Relaxed point defects in Pt3Sn5Pb4O24 (P2)

Each is one defect in a periodic cell, named by the atoms that it adds and removes. Nearby atoms may have rearranged, and its site needn't be the most stable one. Unless it was free, the lattice is the bulk crystal's, which may come from another functional.

One O vacancy (O47Pb8Pt6Sn10, charge +2), loosely relaxed in r2SCAN+rVV10:
71
Lattice="0.006 0 9.523 9.5248 0 -0.0008 0 9.7748 0" pbc="T T T"
Pb 4.716 6.512 0.034
Pb 9.509 6.511 0.016
O 8.833 1.619 1.007
O 3.913 8.228 1.023
O 3.933 4.812 1.075
O 8.656 4.805 1.054
O 8.75 8.265 1.055
O 1.59 9.742 1.223
O 1.658 3.339 1.295
O 6.282 3.327 1.373
O 1.64 6.465 1.406
O 6.406 6.494 1.371
O 6.236 9.717 1.395
Pb 2.239 1.621 2.445
Pb 7.206 1.627 2.407
Pt 2.398 4.865 2.372
Pt 7.127 4.885 2.369
Sn 2.347 8.143 2.371
Sn 7.164 8.142 2.395
O 7.955 6.462 3.289
O 3.259 9.735 3.322
O 3.207 3.323 3.359
O 7.945 3.376 3.408
O 3.105 6.48 3.362
O 7.965 9.703 3.501
O 0.881 4.788 3.686
O 5.614 4.837 3.701
O 0.798 8.259 3.726
O 0.658 1.616 3.785
O 5.546 1.638 3.767
O 5.621 8.198 3.754
Pb 0.029 6.491 4.732
Sn 4.775 0.001 4.761
Pt 9.518 0.001 4.768
Sn 4.782 3.277 4.756
Sn 9.51 3.282 4.787
Pb 4.745 6.504 4.784
O 3.979 1.642 5.725
O 8.775 1.598 5.743
O 3.894 4.814 5.822
O 8.679 4.821 5.815
O 3.88 8.22 5.774
O 8.783 8.239 5.785
O 1.547 9.722 6.039
O 1.563 3.358 6.144
O 6.48 6.489 6.08
O 6.311 3.338 6.166
O 1.611 6.454 6.193
O 6.261 9.718 6.208
Pb 2.365 1.625 7.13
Pt 7.167 4.901 7.107
Sn 2.331 8.146 7.134
Sn 7.226 8.133 7.106
Pb 7.183 1.628 7.163
Pt 2.387 4.882 7.166
O 7.996 6.473 8.025
O 3.107 6.498 8.144
O 3.211 3.333 8.205
O 7.883 3.37 8.211
O 3.245 9.702 8.185
O 7.931 9.719 8.297
O 5.639 4.941 8.391
O 5.666 8.091 8.438
O 0.701 1.607 8.504
O 0.869 4.822 8.48
O 0.758 8.254 8.481
O 5.414 1.637 8.776
Sn 4.869 3.432 9.421
Sn 4.871 9.614 9.416
Pt 9.525 0.018 9.52
Sn 9.527 3.279 9.5

One O vacancy (O47Pb8Pt6Sn10, charge +1, atomic moments summing to 0.8 μB), loosely relaxed in r2SCAN+rVV10:
71
Lattice="0.006 0 9.523 9.5248 0 -0.0008 0 9.7748 0" pbc="T T T"
Pb 4.734 6.515 0.02
Pb 9.509 6.503 0.007
O 8.777 1.606 0.967
O 8.619 4.812 1.028
O 3.898 8.21 1.029
O 8.699 8.248 1.013
O 3.91 4.827 1.075
O 1.524 9.675 1.247
O 1.567 3.401 1.338
O 6.267 3.332 1.383
O 1.611 6.473 1.414
O 6.389 6.497 1.392
O 6.223 9.713 1.413
Pb 2.463 1.615 2.302
Pb 7.189 1.628 2.403
Pt 2.38 4.89 2.389
Pt 7.123 4.886 2.371
Sn 2.33 8.14 2.384
Sn 7.169 8.145 2.403
O 7.959 6.46 3.284
O 3.18 3.389 3.434
O 7.966 3.368 3.385
O 3.118 6.491 3.369
O 3.249 9.644 3.405
O 8 9.718 3.469
O 0.803 1.598 3.739
O 0.872 4.833 3.692
O 5.628 4.837 3.718
O 0.776 8.228 3.727
O 5.523 1.638 3.766
O 5.657 8.198 3.783
Pt 0.03 0.014 4.735
Sn 0.049 3.256 4.715
Sn 4.764 3.284 4.765
Pb 4.749 6.507 4.781
Pb 9.517 6.497 4.77
Sn 4.76 9.766 4.774
O 8.813 1.612 5.702
O 3.992 1.643 5.751
O 8.677 4.785 5.789
O 3.918 8.203 5.831
O 8.76 8.267 5.774
O 3.915 4.829 5.854
O 1.557 9.712 6.036
O 1.572 3.368 6.136
O 6.477 6.486 6.088
O 6.318 3.334 6.152
O 1.609 6.462 6.199
O 6.273 9.725 6.179
Pb 2.35 1.626 7.118
Pb 7.202 1.631 7.137
Pt 7.172 4.89 7.102
Sn 2.338 8.147 7.145
Sn 7.206 8.141 7.108
Pt 2.385 4.887 7.17
O 7.982 6.474 8.024
O 3.192 3.333 8.206
O 7.913 3.364 8.187
O 3.098 6.497 8.16
O 3.228 9.711 8.19
O 7.938 9.728 8.26
O 5.647 4.91 8.415
O 0.724 1.601 8.529
O 0.852 4.819 8.463
O 5.657 8.135 8.461
O 0.752 8.244 8.471
O 5.44 1.642 8.755
Pt 9.512 0.001 9.514
Sn 9.527 3.275 9.517
Sn 4.825 3.41 9.453
Sn 4.823 9.651 9.462

One Pb vacancy (O48Pb7Pt6Sn10, charge -4), loosely relaxed in r2SCAN+rVV10:
71
Lattice="0.006 0 9.523 9.5248 0 -0.0008 0 9.7748 0" pbc="T T T"
Pb 0.014 6.493 0.02
Sn 4.681 0.045 0.092
Sn 0.1 3.246 0.079
Sn 4.675 3.227 0.097
O 8.605 1.584 0.792
O 8.504 4.817 0.89
O 3.82 8.169 0.933
O 8.595 8.234 0.9
O 3.871 1.637 0.953
O 3.825 4.862 0.994
O 1.417 9.752 1.304
O 1.461 3.369 1.506
O 6.215 3.357 1.492
O 1.498 6.526 1.526
O 6.287 6.508 1.517
O 6.217 9.689 1.48
Pb 7.181 1.632 2.384
Pt 2.381 4.893 2.394
Pt 7.158 4.892 2.362
Sn 7.193 8.155 2.4
Sn 2.307 8.317 2.353
O 8.114 6.475 3.149
O 8.12 3.373 3.241
O 3.197 6.554 3.27
O 3.401 9.618 3.332
O 3.254 3.387 3.351
O 8.109 9.728 3.368
O 0.971 4.864 3.807
O 5.786 4.859 3.831
O 0.856 8.226 3.849
O 0.897 1.514 3.859
O 5.725 1.651 3.935
O 5.833 8.177 3.908
Sn 0.14 3.2 4.634
Sn 4.743 0.002 4.722
Sn 4.704 3.285 4.691
Pb 4.723 6.516 4.729
Pt 0.004 0.013 4.767
Pb 9.497 6.49 4.799
O 8.698 1.632 5.635
O 3.962 1.646 5.72
O 8.591 4.761 5.701
O 8.602 8.203 5.717
O 3.886 4.851 5.823
O 3.904 8.199 5.816
O 1.448 9.709 6.149
O 6.237 3.35 6.18
O 1.519 3.373 6.186
O 1.569 6.488 6.242
O 6.204 9.712 6.179
O 6.279 6.47 6.255
Pb 2.371 1.631 7.127
Pb 7.161 1.64 7.143
Pt 7.151 4.859 7.137
Sn 2.367 8.157 7.147
Sn 7.117 8.151 7.135
Pt 2.388 4.893 7.155
O 7.996 6.48 8.019
O 3.225 3.358 8.133
O 8.093 3.354 8.08
O 3.159 6.495 8.108
O 3.284 9.707 8.097
O 8.05 9.702 8.09
O 0.905 4.828 8.493
O 0.853 8.218 8.534
O 0.776 1.584 8.551
O 5.633 1.644 8.63
O 5.697 4.791 8.564
O 5.673 8.242 8.589
Pb 4.787 6.506 9.51
Pt 9.517 9.753 9.492

One Pb vacancy (O48Pb7Pt6Sn10, charge -3, atomic moments summing to 0.9 μB), loosely relaxed in r2SCAN+rVV10:
71
Lattice="0.006 0 9.523 9.5248 0 -0.0008 0 9.7748 0" pbc="T T T"
Pb 0.012 6.486 0.019
Sn 4.691 0.049 0.082
Sn 4.678 3.23 0.081
Sn 0.09 3.254 0.075
O 8.611 1.578 0.804
O 3.865 1.638 0.941
O 8.506 4.82 0.899
O 3.792 8.185 0.922
O 8.609 8.233 0.91
O 3.817 4.862 0.994
O 1.393 9.752 1.307
O 1.46 3.369 1.505
O 6.208 3.361 1.489
O 1.503 6.516 1.536
O 6.279 6.508 1.519
O 6.219 9.686 1.476
Pb 7.161 1.634 2.384
Pt 2.384 4.884 2.395
Pt 7.152 4.891 2.362
Sn 7.187 8.152 2.404
Sn 2.335 8.285 2.388
O 8.116 3.369 3.234
O 8.11 6.473 3.152
O 3.253 3.388 3.335
O 3.211 6.536 3.277
O 3.385 9.635 3.336
O 8.11 9.73 3.366
O 0.888 1.503 3.829
O 0.97 4.864 3.799
O 5.772 4.851 3.822
O 0.85 8.229 3.835
O 5.713 1.652 3.937
O 5.823 8.181 3.906
Sn 0.127 3.205 4.632
Sn 4.741 0.002 4.728
Sn 4.711 3.284 4.706
Pb 4.737 6.513 4.74
Pt 0.006 0.017 4.762
Pb 9.49 6.49 4.8
O 8.71 1.632 5.635
O 3.958 1.647 5.718
O 8.593 4.759 5.702
O 8.616 8.219 5.721
O 3.879 4.847 5.814
O 3.905 8.198 5.812
O 1.445 9.713 6.147
O 1.524 3.367 6.17
O 6.243 3.354 6.181
O 1.566 6.49 6.234
O 6.299 6.469 6.25
O 6.218 9.712 6.188
Pb 2.374 1.633 7.131
Pb 7.163 1.645 7.138
Pt 2.383 4.893 7.148
Pt 7.156 4.859 7.141
Sn 7.123 8.148 7.141
Sn 2.367 8.156 7.14
O 8.006 6.481 8.016
O 3.217 3.362 8.13
O 8.095 3.352 8.084
O 3.149 6.493 8.107
O 3.276 9.706 8.099
O 8.078 9.703 8.11
O 0.908 4.828 8.494
O 0.852 8.225 8.543
O 0.783 1.584 8.568
O 5.644 1.645 8.627
O 5.695 4.797 8.561
O 5.68 8.242 8.596
Pb 4.78 6.51 9.51
Pt 9.521 9.759 9.506

One Pt vacancy (O48Pb8Pt5Sn10, charge -4), loosely relaxed in r2SCAN+rVV10:
71
Lattice="0.006 0 9.523 9.5248 0 -0.0008 0 9.7748 0" pbc="T T T"
Sn 4.762 3.308 0.013
Pb 4.687 6.448 0.08
Pb 0.061 6.499 0.068
O 8.515 1.572 0.732
O 3.924 1.627 0.865
O 8.476 4.819 0.875
O 3.846 8.242 0.943
O 8.537 8.255 0.867
O 3.858 4.793 0.958
O 1.413 0.027 1.383
O 1.348 3.262 1.363
O 6.255 3.325 1.461
O 6.296 6.502 1.514
O 1.444 6.65 1.527
O 6.194 9.707 1.483
Pb 7.182 1.626 2.398
Pb 2.36 1.799 2.359
Pt 7.146 4.882 2.369
Sn 7.177 8.146 2.391
Sn 2.355 8.197 2.358
O 8.037 6.48 3.208
O 3.31 0.013 3.308
O 8.071 3.354 3.279
O 8.132 9.713 3.342
O 3.363 3.224 3.429
O 3.194 6.7 3.372
O 0.97 4.761 3.821
O 5.78 4.829 3.846
O 0.888 8.288 3.833
O 0.828 1.601 3.906
O 5.771 8.227 3.86
O 5.768 1.599 3.984
Pb 0.143 6.439 4.633
Pb 4.691 6.499 4.703
Sn 0.022 3.307 4.756
Sn 4.768 3.261 4.766
Sn 4.755 9.763 4.752
Pt 9.52 9.769 4.772
O 8.677 1.625 5.634
O 8.566 4.848 5.718
O 8.663 8.162 5.655
O 4.016 1.597 5.793
O 3.888 4.822 5.824
O 3.887 8.242 5.805
O 1.46 9.717 6.133
O 1.479 3.342 6.246
O 6.26 3.346 6.196
O 6.284 6.479 6.215
O 6.242 9.671 6.211
O 1.528 6.484 6.292
Pb 2.376 1.623 7.145
Pb 7.162 1.617 7.125
Pt 7.156 4.889 7.119
Sn 2.358 8.149 7.145
Sn 7.179 8.095 7.12
Pt 2.385 4.883 7.159
O 8.066 3.353 8.03
O 8.053 6.469 8.006
O 3.27 3.333 8.089
O 3.198 6.501 8.052
O 3.28 9.702 8.125
O 8.074 9.683 8.093
O 0.733 1.571 8.507
O 0.893 4.824 8.491
O 5.741 4.837 8.522
O 0.857 8.249 8.531
O 5.651 1.644 8.622
O 5.702 8.155 8.584
Sn 9.514 3.256 9.503
Sn 4.796 9.762 9.511
Pt 9.495 9.772 9.487

One Sn vacancy (O48Pb8Pt6Sn9, charge -4), loosely relaxed in r2SCAN+rVV10:
71
Lattice="0.006 0 9.523 9.5248 0 -0.0008 0 9.7748 0" pbc="T T T"
Pb 9.522 6.208 0.001
Pb 4.761 6.506 0.002
O 3.845 1.64 0.825
O 8.815 1.476 0.913
O 3.831 4.837 0.99
O 8.477 4.772 1.049
O 8.652 8.082 0.962
O 3.844 8.203 0.956
O 1.475 9.639 1.32
O 6.209 9.693 1.436
O 6.176 3.371 1.494
O 1.449 3.514 1.457
O 1.549 6.492 1.562
O 6.228 6.51 1.555
Pb 2.163 1.71 2.182
Pb 7.282 1.664 2.275
Pt 2.413 4.885 2.421
Pt 7.107 4.913 2.409
Sn 2.387 8.174 2.404
Sn 7.189 8.162 2.374
O 3.271 0.019 3.285
O 3.27 3.3 3.321
O 7.928 6.493 3.338
O 3.243 6.557 3.32
O 8.006 3.388 3.374
O 8.048 9.713 3.422
O 5.676 1.65 3.825
O 0.964 4.835 3.807
O 5.656 4.84 3.812
O 0.845 8.234 3.787
O 5.69 8.26 3.801
O 0.799 1.598 3.852
Sn 4.767 0.061 4.758
Sn 0.007 3.277 4.756
Sn 4.767 3.26 4.756
Pb 4.763 6.537 4.764
Pb 9.524 6.502 4.765
Pt 0.005 9.771 4.759
O 8.74 1.599 5.665
O 3.858 1.651 5.693
O 3.875 4.834 5.71
O 8.566 4.827 5.712
O 8.685 8.239 5.734
O 3.843 8.265 5.721
O 1.521 3.389 6.148
O 1.488 9.71 6.093
O 6.26 0.018 6.236
O 6.255 3.3 6.201
O 1.621 6.493 6.166
O 6.308 6.556 6.181
Pt 2.425 4.913 7.111
Pt 7.117 4.884 7.098
Sn 2.343 8.162 7.148
Sn 7.143 8.172 7.118
Pb 2.253 1.664 7.237
Pb 7.368 1.709 7.33
O 3.346 3.371 8.035
O 3.313 6.509 7.958
O 7.984 6.489 7.957
O 8.069 3.511 8.071
O 3.321 9.694 8.085
O 8.057 9.639 8.195
O 1.053 4.781 8.471
O 5.7 4.842 8.529
O 0.72 1.474 8.599
O 0.876 8.078 8.554
O 5.685 8.199 8.562
O 5.693 1.639 8.696
Sn 4.77 0.001 9.52
Sn 4.771 3.283 9.518
Pt 0.007 9.644 9.519

One Sn vacancy (O48Pb8Pt6Sn9, charge -3, atomic moments summing to 0.9 μB), loosely relaxed in r2SCAN+rVV10:
71
Lattice="0.006 0 9.523 9.5248 0 -0.0008 0 9.7748 0" pbc="T T T"
Pb 4.76 6.509 0
O 3.893 1.646 0.888
O 3.892 4.833 1.045
O 3.925 8.199 1.021
O 8.974 1.441 1.083
O 8.544 4.777 1.103
O 8.757 8.106 1.068
O 1.584 9.634 1.202
O 6.264 3.365 1.423
O 1.506 3.532 1.411
O 6.276 9.694 1.375
O 1.617 6.485 1.482
O 6.334 6.503 1.459
Pb 2.154 1.694 2.191
Pb 7.299 1.646 2.29
Pt 2.426 4.892 2.424
Pt 7.13 4.908 2.391
Sn 2.391 8.175 2.397
Sn 7.188 8.164 2.381
O 3.237 0.009 3.322
O 3.218 3.312 3.372
O 7.979 3.393 3.399
O 7.908 6.481 3.354
O 3.182 6.553 3.377
O 7.987 9.703 3.492
O 5.627 4.837 3.739
O 0.812 8.239 3.748
O 0.768 1.602 3.831
O 5.643 1.655 3.791
O 0.919 4.839 3.754
O 5.644 8.25 3.751
Sn 4.769 0.063 4.76
Sn 0.007 3.282 4.756
Sn 4.77 3.253 4.761
Pb 4.765 6.538 4.761
Pb 9.525 6.514 4.764
Pt 0.005 9.771 4.758
O 8.762 1.604 5.678
O 3.891 1.655 5.727
O 3.911 4.835 5.781
O 8.613 4.832 5.765
O 8.721 8.243 5.775
O 3.894 8.252 5.771
O 1.547 9.704 6.023
O 1.553 3.393 6.117
O 6.364 6.55 6.127
O 6.297 0.01 6.201
O 6.314 3.31 6.155
O 1.634 6.484 6.156
Pt 2.402 4.91 7.127
Pt 7.106 4.892 7.098
Sn 2.345 8.167 7.137
Sn 7.138 8.173 7.121
Pb 2.233 1.648 7.227
Pb 7.395 1.694 7.333
O 7.914 6.485 8.037
O 3.259 3.365 8.104
O 8.016 3.536 8.123
O 3.196 6.504 8.061
O 3.251 9.699 8.145
O 7.944 9.63 8.321
O 0.546 1.433 8.418
O 0.979 4.781 8.408
O 5.637 4.838 8.473
O 0.775 8.106 8.45
O 5.603 8.193 8.493
O 5.644 1.645 8.629
Sn 4.77 0.007 9.518
Sn 4.77 3.273 9.518
Pb 0.009 6.28 9.519
Pt 0.006 9.653 9.52

One interstitial O atom (O49Pb8Pt6Sn10, charge -2), loosely relaxed in r2SCAN+rVV10:
73
Lattice="0.006 0 9.523 9.5248 0 -0.0008 0 9.7748 0" pbc="T T T"
Sn 4.758 0.012 0.047
Sn 4.715 3.25 0.032
Sn 0.018 3.175 0.205
O 8.283 1.473 0.375
O 8.524 8.189 0.796
O 3.872 1.609 0.95
O 3.835 8.175 0.932
O 1.88 3.453 1.135
O 8.596 4.791 1.06
O 3.971 4.889 1.056
O 6.276 3.326 1.416
O 6.414 6.513 1.368
O 1.559 6.471 1.484
O 1.284 9.665 1.48
O 6.209 9.709 1.509
Pb 2.174 1.656 2.39
Pb 7.359 1.658 2.377
O 0.01 2.394 2.405
Pt 2.448 4.897 2.359
Pt 7.077 4.895 2.395
Sn 2.355 8.152 2.366
Sn 7.173 8.151 2.391
O 3.323 9.708 3.247
O 3.247 3.328 3.344
O 7.976 6.471 3.263
O 8.253 9.663 3.273
O 3.127 6.513 3.372
O 7.636 3.458 3.624
O 0.94 4.802 3.703
O 5.552 4.896 3.695
O 5.66 1.608 3.809
O 5.692 8.173 3.822
O 1.012 8.184 3.972
O 1.271 1.461 4.41
Sn 9.521 3.17 4.53
Sn 4.771 0.012 4.709
Sn 4.817 3.254 4.717
Pb 0.013 6.44 4.77
Pb 4.683 6.511 4.815
Pt 0.032 9.719 4.811
O 8.571 1.572 5.482
O 8.463 8.171 5.498
O 3.934 1.635 5.656
O 3.796 4.783 5.746
O 8.627 4.758 5.703
O 3.787 8.252 5.709
O 6.24 3.315 6.228
O 1.394 3.381 6.234
O 6.263 6.452 6.247
O 6.2 9.716 6.208
O 1.476 6.472 6.355
O 1.242 9.613 6.387
Pb 2.303 1.617 7.045
Pt 7.178 4.849 7.105
Sn 7.145 8.126 7.075
Pb 7.228 1.618 7.218
Pt 2.356 4.851 7.172
Sn 2.388 8.126 7.207
O 8.061 6.472 7.92
O 8.278 9.619 7.907
O 3.288 6.453 8.013
O 3.287 3.311 8.053
O 8.126 3.376 8.055
O 3.332 9.718 8.072
O 5.735 4.786 8.531
O 5.608 1.63 8.623
O 0.905 4.766 8.572
O 5.742 8.247 8.566
O 0.963 1.57 8.785
O 1.064 8.167 8.78
Pb 9.511 6.441 9.516
Pb 4.844 6.51 9.469
Pt 9.507 9.721 9.469

One interstitial Pb atom (O48Pb9Pt6Sn10, charge +4), loosely relaxed in r2SCAN+rVV10:
73
Lattice="0.006 0 9.523 9.5248 0 -0.0008 0 9.7748 0" pbc="T T T"
Sn 4.743 0.024 0.072
Sn 4.71 3.277 0.076
O 8.827 1.614 0.971
O 8.699 4.77 1.048
O 3.892 8.037 0.975
O 4.001 1.645 1.071
O 3.908 4.985 1.07
O 8.876 8.284 1.069
O 1.583 0.04 1.17
O 1.597 3.36 1.345
O 6.554 6.501 1.252
O 6.335 3.387 1.36
O 1.499 6.466 1.482
O 6.277 9.611 1.465
Pb 7.172 1.644 2.331
Pb 4.763 6.59 2.322
Sn 2.098 8.235 2.279
Pb 2.357 1.642 2.445
Pt 2.299 4.87 2.4
Pt 7.229 4.879 2.359
Sn 7.433 8.23 2.465
O 8.027 6.472 3.286
O 3.244 9.605 3.311
O 3.187 3.386 3.416
O 7.924 3.369 3.428
O 3.004 6.505 3.469
O 7.94 0.028 3.595
O 5.523 1.639 3.704
O 0.826 4.767 3.707
O 5.6 5.001 3.681
O 0.658 8.281 3.682
O 0.686 1.61 3.78
O 5.611 8.012 3.755
Sn 4.78 0.01 4.7
Sn 4.811 3.272 4.698
Pt 0.004 0.036 4.8
Sn 9.494 3.253 4.821
Pb 0.074 6.489 4.754
Pb 4.52 6.521 5.279
O 4.022 1.651 5.71
O 8.83 1.594 5.818
O 8.707 4.869 5.83
O 8.854 8.216 5.833
O 3.894 8.357 5.9
O 6.433 3.372 5.989
O 3.923 4.685 5.954
O 6.355 9.682 6.028
O 1.585 9.756 6.006
O 1.771 6.467 6.082
O 1.553 3.347 6.177
O 6.317 6.523 6.348
Pb 7.099 1.632 7.124
Pt 7.194 4.859 7.108
Sn 7.309 8.222 7.115
Pb 2.429 1.633 7.156
Pt 2.347 4.863 7.18
Sn 2.241 8.216 7.166
O 8.023 3.34 8.066
O 3.098 6.515 8.08
O 7.806 6.47 8.18
O 3.19 9.686 8.248
O 3.096 3.372 8.302
O 7.966 9.767 8.261
O 5.653 4.668 8.367
O 0.82 4.861 8.439
O 0.685 8.231 8.443
O 5.697 8.397 8.428
O 0.72 1.602 8.475
O 5.52 1.662 8.589
Pb 5.028 6.538 8.866
Pt 0.008 0.043 9.481
Sn 0.04 3.255 9.468
Pb 9.484 6.493 9.518

One interstitial Pb atom (O48Pb9Pt6Sn10, charge +2), loosely relaxed in r2SCAN+rVV10:
73
Lattice="0.006 0 9.523 9.5248 0 -0.0008 0 9.7748 0" pbc="T T T"
Pb 9.521 6.526 0.012
Sn 4.754 0.044 0.055
Sn 4.744 3.278 0.058
O 8.778 1.645 0.958
O 3.999 1.666 1.047
O 3.73 8.314 1.024
O 3.78 4.785 1.081
O 8.733 4.796 1.081
O 8.891 8.32 1.085
O 1.533 0.079 1.265
O 6.816 6.535 1.306
O 1.513 3.329 1.445
O 6.371 3.415 1.385
O 1.496 6.47 1.532
O 6.291 9.653 1.46
Pb 4.741 6.578 1.822
Sn 2.135 8.257 2.332
Pb 7.158 1.657 2.359
Pt 2.29 4.843 2.431
Pt 7.273 4.899 2.415
Pb 2.394 1.646 2.47
Sn 7.402 8.214 2.456
O 3.134 6.503 3.344
O 7.966 6.491 3.439
O 3.193 9.659 3.436
O 7.908 3.344 3.486
O 3.177 3.379 3.463
O 7.957 0.018 3.573
O 5.565 8.054 3.637
O 5.511 1.645 3.736
O 0.822 4.799 3.741
O 5.603 4.962 3.662
O 0.693 8.281 3.716
O 0.7 1.621 3.784
Sn 4.805 3.289 4.738
Sn 4.783 9.768 4.73
Pt 0.004 0.05 4.793
Sn 9.51 3.261 4.812
Pb 0.062 6.502 4.778
Pb 4.687 6.522 4.971
O 4.051 1.653 5.747
O 8.816 1.606 5.8
O 8.701 4.862 5.805
O 8.839 8.243 5.827
O 3.936 4.799 5.918
O 3.942 8.251 5.895
O 1.582 0.007 6.006
O 6.371 9.675 6.028
O 1.6 3.345 6.12
O 6.395 3.367 6.059
O 1.725 6.489 6.061
O 6.245 6.514 6.444
Pb 7.111 1.63 7.123
Pt 7.236 4.839 7.122
Pt 2.323 4.893 7.149
Sn 2.24 8.223 7.121
Pb 2.437 1.657 7.161
Sn 7.339 8.238 7.154
O 8.116 3.323 8.014
O 7.999 6.479 8.054
O 8.05 0.033 8.222
O 3.135 3.402 8.245
O 2.863 6.535 8.173
O 3.236 9.7 8.172
O 0.774 1.639 8.527
O 5.801 4.615 8.469
O 0.836 4.847 8.46
Pb 4.947 6.541 8.524
O 0.728 8.291 8.475
O 5.807 8.472 8.483
O 5.555 1.67 8.594
Pt 0.029 0.08 9.51
Sn 0.039 3.276 9.505

One interstitial Pb atom (O48Pb9Pt6Sn10, charge +3, atomic moments summing to 0.9 μB), loosely relaxed in r2SCAN+rVV10:
73
Lattice="0.006 0 9.523 9.5248 0 -0.0008 0 9.7748 0" pbc="T T T"
Sn 4.763 0.044 0.058
Sn 4.742 3.298 0.065
O 8.797 1.637 0.979
O 4.001 1.67 1.049
O 3.775 8.205 0.992
O 8.721 4.801 1.07
O 3.826 4.896 1.076
O 8.894 8.302 1.075
O 1.568 0.071 1.222
O 6.702 6.52 1.279
O 1.549 3.351 1.41
O 6.364 3.402 1.385
O 1.487 6.474 1.53
O 6.279 9.648 1.482
Pb 4.752 6.601 1.965
Sn 2.121 8.259 2.312
Pb 7.163 1.655 2.37
Pt 2.299 4.863 2.423
Pt 7.253 4.9 2.397
Sn 7.421 8.224 2.446
Pb 2.386 1.651 2.464
O 3.187 3.388 3.446
O 3.109 6.51 3.364
O 7.972 6.494 3.392
O 3.214 9.64 3.395
O 7.907 3.364 3.475
O 7.944 0.015 3.594
O 5.581 4.984 3.638
O 5.562 8.027 3.648
O 5.512 1.641 3.744
O 0.821 4.783 3.718
O 0.677 8.283 3.695
O 0.68 1.617 3.763
Sn 4.797 3.281 4.737
Sn 4.779 9.766 4.733
Pt 0.009 0.047 4.792
Sn 9.512 3.255 4.817
Pb 0.065 6.497 4.756
Pb 4.659 6.514 5.021
O 4.05 1.645 5.754
O 8.833 1.599 5.812
O 8.7 4.863 5.799
O 8.868 8.237 5.837
O 3.955 8.255 5.924
O 1.605 0.01 5.985
O 6.395 3.382 6.047
O 3.958 4.784 5.958
O 1.75 6.482 6.042
O 6.367 9.661 6.044
O 1.624 3.344 6.108
O 6.261 6.526 6.435
Pb 7.098 1.638 7.113
Pt 7.236 4.854 7.123
Sn 2.226 8.225 7.116
Pb 2.441 1.651 7.178
Pt 2.325 4.89 7.155
Sn 7.366 8.242 7.164
O 8.108 3.328 8.005
O 7.988 6.478 8.072
O 8.024 0.048 8.247
O 2.825 6.528 8.206
O 3.24 9.682 8.189
O 3.126 3.41 8.27
O 0.813 4.834 8.43
O 0.7 8.294 8.447
O 0.762 1.633 8.522
O 5.828 4.665 8.517
Pb 4.923 6.554 8.471
O 5.544 1.681 8.589
O 5.847 8.431 8.551
Pt 0.024 0.076 9.505
Sn 0.029 3.27 9.504
Pb 0.024 6.514 9.511

One interstitial Pb atom (O48Pb9Pt6Sn10, charge +1, atomic moments summing to 0.9 μB), loosely relaxed in r2SCAN+rVV10:
73
Lattice="0.006 0 9.523 9.5248 0 -0.0008 0 9.7748 0" pbc="T T T"
Pt 0.037 0.079 0.005
Sn 4.726 3.27 0.049
Sn 4.728 0.02 0.062
Pb 9.416 6.533 0.079
O 8.734 1.656 0.918
O 3.685 4.75 0.943
O 3.71 8.285 0.943
O 3.982 1.654 1.04
O 8.758 4.749 1.115
O 8.863 8.366 1.082
O 7.002 6.548 1.184
O 1.498 0.07 1.335
O 6.348 3.424 1.374
O 1.5 3.314 1.473
O 1.483 6.47 1.525
O 6.264 9.664 1.462
Pb 4.791 6.47 1.81
Sn 2.196 8.224 2.331
Pb 7.14 1.666 2.359
Pt 2.293 4.852 2.426
Pt 7.271 4.911 2.393
Sn 7.357 8.209 2.442
Pb 2.411 1.641 2.479
O 3.019 6.525 3.442
O 7.949 6.493 3.436
O 3.218 9.655 3.442
O 7.986 0.028 3.518
O 7.907 3.347 3.472
O 3.191 3.387 3.463
O 5.507 1.657 3.749
O 0.735 8.298 3.723
O 0.735 1.64 3.809
O 0.836 4.805 3.753
O 5.669 4.92 3.762
O 5.648 8.138 3.753
Pb 0.081 6.521 4.749
Sn 4.791 0 4.761
Pt 9.527 0.057 4.774
Sn 4.798 3.297 4.773
Sn 9.499 3.272 4.804
Pb 4.69 6.534 4.893
O 8.782 1.616 5.771
O 4.043 1.653 5.754
O 8.694 4.879 5.781
O 8.801 8.253 5.766
O 3.904 4.833 5.91
O 3.927 8.237 5.91
O 1.54 9.771 6.037
O 6.395 3.345 6.084
O 1.569 3.361 6.129
O 6.374 9.704 6.058
O 1.641 6.5 6.155
O 6.245 6.508 6.401
Pb 2.41 1.655 7.132
Pt 7.236 4.843 7.102
Sn 2.24 8.215 7.149
Sn 7.338 8.232 7.127
Pb 7.133 1.628 7.166
Pt 2.309 4.897 7.169
O 8.133 3.335 8.014
O 8.031 6.485 7.988
O 3.25 9.713 8.138
O 8.104 0.007 8.192
O 3.159 3.377 8.189
O 2.865 6.52 8.215
Pb 4.953 6.543 8.435
O 5.807 4.603 8.462
O 0.836 4.872 8.506
O 0.767 8.267 8.548
O 5.838 8.474 8.495
O 0.814 1.64 8.55
O 5.567 1.653 8.625
Sn 0.065 3.273 9.5
